Relaxed crystal structures

CaPb3Te4 (Cmmm), relaxed in r2SCAN+rVV10:
{"group": "Cmmm", "cell": {"a": 9.155, "b": 12.933, "c": 4.566}, "sites": [["Ca", "2a", 0, 0, 0], ["Pb", "2b", 0.5, 0, 0], ["Pb", "4f", 0.25, 0.25, 0.5], ["Te", "4h", 0.2446, 0, 0.5], ["Te", "4i", 0, 0.2471, 0]]}

CaPb3Te4 (R-3m), relaxed in r2SCAN+rVV10:
{"group": "R-3m", "cell": {"a": 4.566, "c": 44.905}, "sites": [["Ca", "3a", 0, 0, 0], ["Pb", "3b", 0, 0, 0.5], ["Pb", "6c", 0, 0, 0.2506], ["Te", "6c", 0, 0, 0.3734], ["Te", "6c", 0, 0, 0.1247]]}

SrSn3Te4 (P4/mmm), relaxed in r2SCAN+rVV10:
{"group": "P4/mmm", "cell": {"a": 4.54, "c": 12.906}, "sites": [["Sr", "1a", 0, 0, 0], ["Sn", "1b", 0, 0, 0.5], ["Sn", "2h", 0.5, 0.5, 0.2534], ["Te", "1c", 0.5, 0.5, 0], ["Te", "1d", 0.5, 0.5, 0.5], ["Te", "2g", 0, 0, 0.2566]]}

SrSn3Te4 (R-3m), relaxed in r2SCAN+rVV10:
{"group": "R-3m", "cell": {"a": 4.54, "c": 44.776}, "sites": [["Sr", "3a", 0, 0, 0], ["Sn", "3b", 0, 0, 0.5], ["Sn", "6c", 0, 0, 0.2473], ["Te", "6c", 0, 0, 0.3783], ["Te", "6c", 0, 0, 0.1263]]}

SrSn3Te4 (Pm-3m), relaxed in r2SCAN+rVV10:
{"group": "Pm-3m", "cell": {"a": 6.432}, "sites": [["Sr", "1a", 0, 0, 0], ["Sn", "3c", 0, 0.5, 0.5], ["Te", "1b", 0.5, 0.5, 0.5], ["Te", "3d", 0.5, 0, 0]]}

BaPb3Te4 (Cmmm), relaxed in r2SCAN+rVV10:
{"group": "Cmmm", "cell": {"a": 9.391, "b": 13.263, "c": 4.683}, "sites": [["Ba", "2a", 0, 0, 0], ["Pb", "2b", 0.5, 0, 0], ["Pb", "4f", 0.25, 0.25, 0.5], ["Te", "4h", 0.2627, 0, 0.5], ["Te", "4i", 0, 0.2566, 0]]}

BaPb3Te4 (R-3m), relaxed in r2SCAN+rVV10:
{"group": "R-3m", "cell": {"a": 4.68, "c": 46.01}, "sites": [["Ba", "3a", 0, 0, 0], ["Pb", "3b", 0, 0, 0.5], ["Pb", "6c", 0, 0, 0.2466], ["Te", "6c", 0, 0, 0.3799], ["Te", "6c", 0, 0, 0.1267]]}
